Relaxed surfaces of TiNTa (P4/nmm)

Miller indices refer to the conventional cell with roughly a = 3.1 Å, c = 8.4 Å. A slab's termination, or an adsorbate's site, needn't be the most stable one. Unless it was free, the lattice is the bulk crystal's, which may come from another functional.

A (001) slab (2 N, 2 Ta and 2 Ti atoms), relaxed in RPBE:
6
Lattice="2.9897 0 0 0 2.9897 0 0 0 21.6675" pbc="T T F"
N 0.747 0.747 7.389
Ti 2.242 2.242 7.551
Ta 0.747 0.747 9.637
Ta 2.242 2.242 12.031
Ti 0.747 0.747 14.116
N 2.242 2.242 14.278

A (001) slab with H added as an adsorbate (1 H, 10 N, 10 Ta and 10 Ti atoms), relaxed in RPBE with the first 15 atoms held:
31
Lattice="2.9897 5.9794 0 -5.9794 2.9897 0 0 0 21.6675" pbc="T T F"
N -5.232 3.737 6.139
N -2.242 3.737 6.139
N 0.747 3.737 6.139
N -2.242 6.727 6.139
N 0.747 6.727 6.139
Ti -3.737 2.242 6.301
Ti -0.747 2.242 6.301
Ti -3.737 5.232 6.301
Ti -0.747 5.232 6.301
Ti 2.242 5.232 6.301
Ta -5.232 3.737 8.387
Ta -2.242 3.737 8.387
Ta 0.747 3.737 8.387
Ta -2.242 6.727 8.387
Ta 0.747 6.727 8.387
Ta -0.747 2.23 10.767
Ta -3.737 2.254 10.767
Ta -3.749 5.232 10.767
Ta -0.747 5.232 10.755
Ta 2.254 5.232 10.767
Ti -2.241 3.739 12.848
Ti 0.745 3.738 12.848
Ti -2.24 6.725 12.848
Ti 0.746 6.725 12.848
N -3.733 2.246 12.966
N -0.751 2.239 12.966
N -3.74 5.236 12.966
N -0.747 5.232 12.994
N 2.246 5.228 12.966
Ti -5.232 3.737 13.121
H -5.232 3.737 14.895

A (001) slab with H added as an adsorbate (1 H, 10 N, 10 Ta and 10 Ti atoms), relaxed in RPBE with the first 15 atoms held:
31
Lattice="2.9897 5.9794 0 -5.9794 2.9897 0 0 0 21.6675" pbc="T T F"
N -5.232 3.737 6.139
N -2.242 3.737 6.139
N 0.747 3.737 6.139
N -2.242 6.727 6.139
N 0.747 6.727 6.139
Ti -3.737 2.242 6.301
Ti -0.747 2.242 6.301
Ti -3.737 5.232 6.301
Ti -0.747 5.232 6.301
Ti 2.242 5.232 6.301
Ta -5.232 3.737 8.387
Ta -2.242 3.737 8.387
Ta 0.747 3.737 8.387
Ta -2.242 6.727 8.387
Ta 0.747 6.727 8.387
Ta -3.736 5.233 10.643
Ta -0.728 2.246 10.772
Ta -3.739 2.261 10.773
Ta -0.765 5.229 10.773
Ta 2.247 5.214 10.772
Ti 0.749 6.727 12.834
Ti -5.241 3.728 12.878
Ti -2.231 3.726 12.878
Ti 0.739 3.748 12.878
Ti -2.23 6.738 12.878
N -3.752 2.226 13.015
N -0.763 2.259 13.015
N -0.73 5.216 13.015
N 2.26 5.249 13.015
N -3.737 5.233 13.614
H -3.735 5.234 14.653

A (001) slab with OH added as an adsorbate (1 H, 10 N, 1 O, 10 Ta and 10 Ti atoms), relaxed in RPBE with the first 15 atoms held:
32
Lattice="2.9897 5.9794 0 -5.9794 2.9897 0 0 0 21.6675" pbc="T T F"
N -5.232 3.737 6.139
N -2.242 3.737 6.139
N 0.747 3.737 6.139
N -2.242 6.727 6.139
N 0.747 6.727 6.139
Ti -3.737 2.242 6.301
Ti -0.747 2.242 6.301
Ti -3.737 5.232 6.301
Ti -0.747 5.232 6.301
Ti 2.242 5.232 6.301
Ta -5.232 3.737 8.387
Ta -2.242 3.737 8.387
Ta 0.747 3.737 8.387
Ta -2.242 6.727 8.387
Ta 0.747 6.727 8.387
Ta 2.24 5.231 10.733
Ta -3.716 2.247 10.763
Ta -0.751 2.265 10.763
Ta -3.732 5.205 10.772
Ta -0.773 5.23 10.764
Ti -5.239 3.731 12.815
Ti 0.749 3.748 12.818
Ti -2.254 6.732 12.817
Ti 0.753 6.726 12.82
N -3.726 2.249 12.931
N -0.764 2.265 12.945
N -0.765 5.227 12.93
N -3.737 5.222 12.957
N 2.24 5.235 12.989
Ti -2.244 3.738 13.312
O -2.273 3.763 15.189
H -2.814 4.26 15.817

A (001) slab (10 N, 10 Ta and 10 Ti atoms), relaxed in RPBE with the first 15 atoms held:
30
Lattice="2.9897 5.9794 0 -5.9794 2.9897 0 0 0 21.6675" pbc="T T F"
N -5.232 3.737 6.139
N -2.242 3.737 6.139
N 0.747 3.737 6.139
N -2.242 6.727 6.139
N 0.747 6.727 6.139
Ti -3.737 2.242 6.301
Ti -0.747 2.242 6.301
Ti -3.737 5.232 6.301
Ti -0.747 5.232 6.301
Ti 2.242 5.232 6.301
Ta -5.232 3.737 8.387
Ta -2.242 3.737 8.387
Ta 0.747 3.737 8.387
Ta -2.242 6.727 8.387
Ta 0.747 6.727 8.387
Ta -3.737 2.243 10.77
Ta -0.747 2.242 10.77
Ta -3.737 5.232 10.771
Ta -0.747 5.232 10.77
Ta 2.242 5.232 10.771
Ti -5.232 3.738 12.849
Ti -2.242 3.738 12.848
Ti 0.747 3.737 12.849
Ti -2.242 6.727 12.849
Ti 0.747 6.728 12.849
N -3.737 2.243 13.015
N -0.748 2.243 13.015
N -3.737 5.233 13.015
N -0.748 5.232 13.015
N 2.242 5.233 13.015
